Relaxed surfaces of Nb2AsSi3 (Cmcm)

Miller indices refer to the conventional cell with roughly a = 3.5 Å, b = 30.5 Å, c = 3.5 Å. A slab's termination, or an adsorbate's site, needn't be the most stable one. Unless it was free, the lattice is the bulk crystal's, which may come from another functional.

A (010) slab (2 As, 4 Nb and 6 Si atoms), relaxed in r2SCAN:
12
Lattice="3.5202 0 0 0 3.5448 0 0 0 28.0221" pbc="T T F"
As 0 2.659 7.444
Nb 1.76 0.886 8.499
Si 0 0.886 10.462
Si 1.76 2.659 10.455
Nb 0 2.659 12.487
Si 1.76 0.886 13.205
Si 1.76 2.659 14.817
Nb 0 0.886 15.535
Si 1.76 0.886 17.567
Si 0 2.659 17.56
Nb 1.76 2.659 19.523
As 0 0.886 20.578

A (010) slab with H added as an adsorbate (8 As, 1 H, 16 Nb and 24 Si atoms), relaxed in r2SCAN with the first 24 atoms held:
49
Lattice="0 7.0896 0 -7.0404 -3.5448 0 0 0 28.0221" pbc="T T F"
As -3.52 -0.886 6.194
As -3.52 2.659 6.194
As 0 2.659 6.194
As 0 6.203 6.194
Nb -5.28 -2.659 7.249
Nb -5.28 0.886 7.249
Nb -1.76 0.886 7.249
Nb -1.76 4.431 7.249
Si -5.28 -0.886 9.205
Si -1.76 -0.886 9.205
Si -3.52 0.886 9.212
Si 0 0.886 9.212
Si -5.28 2.659 9.205
Si -1.76 2.659 9.205
Si -3.52 4.431 9.212
Si 0 4.431 9.212
Nb -3.52 -0.886 11.237
Nb -3.52 2.659 11.237
Nb 0 2.659 11.237
Nb 0 6.203 11.237
Si -5.28 -2.659 11.955
Si -5.28 0.886 11.955
Si -1.76 0.886 11.955
Si -1.76 4.431 11.955
Si -5.281 -0.886 13.568
Si -1.759 -0.886 13.568
Si -5.281 2.659 13.568
Si -1.759 2.658 13.568
Nb -3.522 0.886 14.288
Nb 0 0.886 14.279
Nb -3.518 4.431 14.288
Nb 0 4.431 14.284
Si -5.282 -2.659 16.322
Si -3.52 -0.886 16.311
Si -5.282 0.886 16.314
Si -1.759 0.886 16.322
Si -3.52 2.659 16.311
Si 0 2.66 16.318
Si -1.758 4.431 16.314
Si 0 6.202 16.318
Nb -5.261 -0.86 18.278
Nb -5.261 2.632 18.278
Nb -1.779 2.685 18.278
Nb -1.779 6.177 18.278
As 0 0.886 19.291
As -3.509 0.886 19.359
As -3.531 4.431 19.359
As 0 4.431 19.382
H 0 0.886 20.8

A (010) slab with H added as an adsorbate (8 As, 1 H, 16 Nb and 24 Si atoms), relaxed in r2SCAN with the first 24 atoms held:
49
Lattice="0 7.0896 0 -7.0404 -3.5448 0 0 0 28.0221" pbc="T T F"
As -3.52 -0.886 6.194
As -3.52 2.659 6.194
As 0 2.659 6.194
As 0 6.203 6.194
Nb -5.28 -2.659 7.249
Nb -5.28 0.886 7.249
Nb -1.76 0.886 7.249
Nb -1.76 4.431 7.249
Si -5.28 -0.886 9.205
Si -1.76 -0.886 9.205
Si -3.52 0.886 9.212
Si 0 0.886 9.212
Si -5.28 2.659 9.205
Si -1.76 2.659 9.205
Si -3.52 4.431 9.212
Si 0 4.431 9.212
Nb -3.52 -0.886 11.237
Nb -3.52 2.659 11.237
Nb 0 2.659 11.237
Nb 0 6.203 11.237
Si -5.28 -2.659 11.955
Si -5.28 0.886 11.955
Si -1.76 0.886 11.955
Si -1.76 4.431 11.955
Si -5.28 -0.886 13.57
Si -1.763 -0.886 13.568
Si -5.28 2.659 13.569
Si -1.757 2.659 13.568
Nb -3.518 0.891 14.271
Nb -0.002 0.881 14.271
Nb -3.518 4.426 14.271
Nb -0.002 4.436 14.271
Si -3.517 -0.886 16.303
Si -5.28 0.893 16.313
Si -1.76 0.886 16.321
Si -3.515 2.659 16.316
Si -0.003 2.659 16.303
Si -5.28 4.424 16.313
Si -1.76 4.431 16.321
Si -0.005 6.203 16.316
Nb -5.28 -0.886 18.291
Nb -1.786 -0.886 18.272
Nb -5.28 2.659 18.293
Nb -1.734 2.659 18.272
As -3.513 0.899 19.338
As -0.008 0.874 19.338
As -3.513 4.418 19.338
As -0.008 4.444 19.338
H -5.28 -0.886 20.092

A (010) slab with CO added as an adsorbate (8 As, 1 C, 16 Nb, 1 O and 24 Si atoms), relaxed in r2SCAN with the first 24 atoms held:
50
Lattice="0 7.0896 0 -7.0404 -3.5448 0 0 0 28.0221" pbc="T T F"
As -3.52 -0.886 6.194
As -3.52 2.659 6.194
As 0 2.659 6.194
As 0 6.203 6.194
Nb -5.28 -2.659 7.249
Nb -5.28 0.886 7.249
Nb -1.76 0.886 7.249
Nb -1.76 4.431 7.249
Si -5.28 -0.886 9.205
Si -1.76 -0.886 9.205
Si -3.52 0.886 9.212
Si 0 0.886 9.212
Si -5.28 2.659 9.205
Si -1.76 2.659 9.205
Si -3.52 4.431 9.212
Si 0 4.431 9.212
Nb -3.52 -0.886 11.237
Nb -3.52 2.659 11.237
Nb 0 2.659 11.237
Nb 0 6.203 11.237
Si -5.28 -2.659 11.955
Si -5.28 0.886 11.955
Si -1.76 0.886 11.955
Si -1.76 4.431 11.955
Si -5.28 -0.887 13.568
Si -1.76 -0.887 13.569
Si -5.28 2.658 13.571
Si -1.759 2.658 13.569
Nb -7.037 -2.66 14.287
Nb -7.037 0.886 14.287
Nb -3.523 0.886 14.287
Nb -3.523 4.43 14.287
Si -7.032 -0.887 16.311
Si -3.528 -0.887 16.311
Si -5.28 0.89 16.326
Si -1.76 0.886 16.31
Si -3.516 2.658 16.315
Si -5.28 4.427 16.326
Si -1.759 4.43 16.31
Si -0.003 6.203 16.315
Nb -5.28 -0.887 18.346
Nb -1.79 -0.887 18.262
Nb -5.28 2.658 18.296
Nb -1.729 2.658 18.262
As -0.039 0.847 19.346
As -3.48 0.924 19.345
As -3.48 4.392 19.346
As -0.039 4.469 19.346
C -5.281 -0.889 20.541
O -5.281 -0.889 21.68
